Relaxed structures: RbFeO6I

One point defect at a time was put into RbFeO6I: O interstitial; I interstitial; Ar interstitial. The perfect cell has 27 atoms. Its lattice was held, and the atoms relaxed.

A neutral O interstitial in RbFeO6I (P312), 27-atom cell, spin-polarized, relaxed in r2SCAN:
{"group": "R32", "cell": {"a": 8.69, "c": 19.177}, "sites": [["Fe", "9d", 0, 0.667, 0], ["I", "3a", 0, 0, 0], ["I", "6c", 0, 0, 0.3321], ["O", "3b", 0, 0, 0.5], ["O", "18f", 0.0742, 0.869, 0.9441], ["O", "18f", 0.0757, 0.8689, 0.2769], ["O", "18f", 0.0788, 0.8712, 0.6129], ["Rb", "9e", 0, 0.3312, 0.5]]}

A neutral O interstitial in RbFeO6I (P312), 27-atom cell, spin-polarized, relaxed in PBEsol:
{"group": "R32", "cell": {"a": 8.709, "c": 19.029}, "sites": [["Fe", "9d", 0, 0.6671, 0], ["I", "3a", 0, 0, 0], ["I", "6c", 0, 0, 0.3325], ["O", "3b", 0, 0, 0.5], ["O", "18f", 0.0747, 0.8667, 0.9434], ["O", "18f", 0.0757, 0.8667, 0.2765], ["O", "18f", 0.0782, 0.868, 0.6118], ["Rb", "9e", 0, 0.3276, 0.5]]}

A neutral I interstitial in RbFeO6I (P312), 27-atom cell, spin-polarized, relaxed in r2SCAN:
{"group": "R32", "cell": {"a": 8.69, "c": 19.177}, "sites": [["Fe", "9d", 0, 0.6701, 0], ["I", "3a", 0, 0, 0], ["I", "3b", 0, 0, 0.5], ["I", "6c", 0, 0, 0.3216], ["O", "18f", 0.064, 0.863, 0.9426], ["O", "18f", 0.075, 0.8654, 0.2705], ["O", "18f", 0.0891, 0.8815, 0.6211], ["Rb", "9e", 0, 0.3832, 0.5]]}

A neutral I interstitial in RbFeO6I (P312), 27-atom cell, spin-polarized, relaxed in PBEsol (doubtful):
{"group": "R32", "cell": {"a": 8.709, "c": 19.029}, "sites": [["Fe", "9d", 0, 0.6686, 0], ["I", "3a", 0, 0, 0], ["I", "3b", 0, 0, 0.5], ["I", "6c", 0, 0, 0.3229], ["O", "18f", 0.0634, 0.8595, 0.9418], ["O", "18f", 0.0763, 0.864, 0.271], ["O", "18f", 0.0885, 0.8785, 0.6187], ["Rb", "9e", 0, 0.3811, 0.5]]}

A neutral Ar interstitial in RbFeO6I (P312), 27-atom cell, spin-polarized, relaxed in r2SCAN:
{"group": "R32", "cell": {"a": 8.69, "c": 19.177}, "sites": [["Ar", "3b", 0, 0, 0.5], ["Fe", "9d", 0, 0.6693, 0], ["I", "3a", 0, 0, 0], ["I", "6c", 0, 0, 0.3261], ["O", "18f", 0.068, 0.8652, 0.9429], ["O", "18f", 0.0755, 0.8673, 0.2731], ["O", "18f", 0.0863, 0.8772, 0.6182], ["Rb", "9e", 0, 0.3589, 0.5]]}

A neutral Ar interstitial in RbFeO6I (P312), 27-atom cell, spin-polarized, relaxed in PBEsol:
{"group": "R32", "cell": {"a": 8.709, "c": 19.029}, "sites": [["Ar", "3b", 0, 0, 0.5], ["Fe", "9d", 0, 0.6686, 0], ["I", "3a", 0, 0, 0], ["I", "6c", 0, 0, 0.3271], ["O", "18f", 0.0671, 0.8622, 0.9421], ["O", "18f", 0.0747, 0.8641, 0.2729], ["O", "18f", 0.085, 0.8736, 0.6165], ["Rb", "9e", 0, 0.3576, 0.5]]}
